Relaxed structures: TaTi2O6

Films of TaTi2O6 with (11-20) faces were cut to different thicknesses. Each has the bulk's composition, and bare surfaces. Indices refer to the conventional cell of the ordered crystal (P-31m). The in-plane lattice was held at the bulk's, and all atoms relaxed.

TaTi2O6 (P-31m), spin-polarized, relaxed in PBEsol:
{"group": "P-31m", "cell": {"a": 4.963, "c": 4.449}, "sites": [["O", "6k", 0, 0.3295, 0.2417], ["Ta", "1b", 0, 0, 0.5], ["Ti", "2c", "1/3", "2/3", 0]]}

The (11-20) surface of TaTi2O6 (P-31m), 5.0 Å film, spin-polarized, relaxed in r2SCAN:
18
Lattice="8.6269 0 0 0 4.4573 0 0 0 17.1737" pbc="T T F"
O 0 3.764 6.359
O 2.909 3.172 6.582
O 5.717 3.172 6.582
Ti 1.527 4.17 7.299
Ti 7.1 4.17 7.299
Ta 4.313 2.378 7.61
O 0 1.114 8.029
O 2.903 1.016 8.098
O 5.724 1.016 8.098
O 4.313 3.344 9.145
O 1.41 3.441 9.076
O 7.217 3.441 9.076
Ta 0 2.079 9.564
Ti 2.787 0.287 9.874
Ti 5.84 0.287 9.874
O 1.404 1.285 10.592
O 7.223 1.285 10.592
O 4.313 0.693 10.815

The (11-20) surface of TaTi2O6 (P-31m), 5.0 Å film, spin-polarized, relaxed in PBEsol:
18
Lattice="8.5959 0 0 0 4.4488 0 0 0 17.1737" pbc="T T F"
O 0 3.732 6.358
O 2.898 3.166 6.594
O 5.698 3.166 6.594
Ti 1.511 4.14 7.318
Ti 7.085 4.14 7.318
Ta 4.298 2.37 7.631
O 0 1.083 8.018
O 2.877 1.01 8.072
O 5.719 1.01 8.072
O 1.421 3.439 9.102
O 7.175 3.439 9.102
O 4.298 3.365 9.155
Ta 0 2.079 9.543
Ti 2.787 0.309 9.855
Ti 5.809 0.309 9.855
O 1.4 1.283 10.58
O 7.196 1.283 10.58
O 4.298 0.717 10.816

The (11-20) surface of TaTi2O6 (P-31m), 7.4 Å film, spin-polarized, relaxed in r2SCAN:
27
Lattice="8.6269 0 0 0 4.4573 0 0 0 19.6551" pbc="T T F"
O 0 3.916 6.304
O 2.855 3.171 6.557
O 5.772 3.171 6.557
Ti 1.487 4.249 7.329
Ti 7.14 4.249 7.329
Ta 4.313 2.331 7.46
O 2.929 0.944 8.02
O 5.698 0.944 8.02
O 0 1.061 8.237
O 1.433 3.326 8.965
O 4.313 3.274 9.037
O 7.193 3.326 8.965
Ti 2.879 0 9.828
Ti 5.748 0 9.828
Ta 0 2.229 9.828
O 4.313 1.184 10.618
O 1.433 1.131 10.691
O 7.193 1.131 10.691
O 0 3.396 11.419
O 2.929 3.513 11.636
O 5.698 3.513 11.636
Ta 4.313 2.126 12.195
Ti 1.487 0.208 12.327
Ti 7.14 0.208 12.327
O 2.855 1.286 13.099
O 5.772 1.286 13.099
O 0 0.541 13.352

The (11-20) surface of TaTi2O6 (P-31m), 7.4 Å film, spin-polarized, relaxed in PBEsol:
27
Lattice="8.5959 0 0 0 4.4488 0 0 0 19.6551" pbc="T T F"
O 0 3.948 6.273
O 2.839 3.157 6.58
O 5.757 3.157 6.58
Ti 1.466 4.242 7.336
Ti 7.13 4.242 7.336
Ta 4.298 2.328 7.481
O 2.913 0.936 8.048
O 5.683 0.936 8.048
O 0 1.055 8.239
O 1.438 3.324 8.979
O 7.158 3.324 8.979
O 4.298 3.272 9.065
Ti 2.865 0 9.828
Ti 5.731 0 9.828
Ta 0 2.224 9.828
O 4.298 1.177 10.591
O 1.438 1.125 10.676
O 7.158 1.125 10.676
O 0 3.394 11.416
O 2.913 3.513 11.607
O 5.683 3.513 11.607
Ta 4.298 2.121 12.174
Ti 1.466 0.207 12.319
Ti 7.13 0.207 12.319
O 2.839 1.292 13.075
O 5.757 1.292 13.075
O 0 0.501 13.382

The (11-20) surface of TaTi2O6 (P-31m), 9.9 Å film, spin-polarized, relaxed in r2SCAN:
36
Lattice="8.6269 0 0 0 4.4573 0 0 0 22.1366" pbc="T T F"
O 0 3.792 6.355
O 2.874 3.141 6.536
O 5.753 3.141 6.536
Ti 1.523 4.179 7.313
Ti 7.104 4.179 7.313
Ta 4.313 2.294 7.495
O 2.909 0.931 8.022
O 5.718 0.931 8.022
O 0 1.095 8.115
O 1.428 3.361 8.938
O 7.199 3.361 8.938
O 4.313 3.268 9.037
Ta 0 2.094 9.723
Ti 2.926 0.037 9.9
Ti 5.701 0.037 9.9
O 1.411 1.124 10.615
O 7.216 1.124 10.615
O 4.313 1.095 10.76
O 0 3.362 11.377
O 2.903 3.333 11.521
O 5.724 3.333 11.521
Ti 1.387 4.421 12.236
Ti 7.24 4.421 12.236
Ta 4.313 2.364 12.414
O 0 1.19 13.1
O 2.885 1.096 13.199
O 5.742 1.096 13.199
O 4.313 3.363 14.022
O 1.404 3.526 14.114
O 7.223 3.526 14.114
Ta 0 2.163 14.641
Ti 2.791 0.279 14.824
Ti 5.836 0.279 14.824
O 1.439 1.316 15.601
O 7.188 1.316 15.601
O 4.313 0.665 15.782

The (11-20) surface of TaTi2O6 (P-31m), 9.9 Å film, spin-polarized, relaxed in PBEsol:
36
Lattice="8.5959 0 0 0 4.4488 0 0 0 22.1366" pbc="T T F"
O 0 3.809 6.349
O 2.862 3.138 6.562
O 5.734 3.138 6.562
Ti 1.51 4.183 7.326
Ti 7.086 4.183 7.326
Ta 4.298 2.305 7.525
O 2.891 0.937 8.046
O 5.705 0.937 8.046
O 0 1.082 8.144
O 1.427 3.354 8.965
O 7.169 3.354 8.965
O 4.298 3.296 9.068
Ta 0 2.109 9.732
Ti 2.889 0.048 9.895
Ti 5.707 0.048 9.895
O 1.411 1.117 10.637
O 7.185 1.117 10.637
O 4.298 1.09 10.725
O 0 3.359 11.412
O 2.887 3.332 11.499
O 5.709 3.332 11.499
Ti 1.409 4.401 12.241
Ti 7.187 4.401 12.241
Ta 4.298 2.34 12.405
O 0 1.153 13.069
O 2.871 1.095 13.172
O 5.725 1.095 13.172
O 4.298 3.367 13.993
O 1.407 3.511 14.091
O 7.189 3.511 14.091
Ta 0 2.144 14.611
Ti 2.788 0.266 14.811
Ti 5.808 0.266 14.811
O 1.436 1.311 15.575
O 7.16 1.311 15.575
O 4.298 0.64 15.788
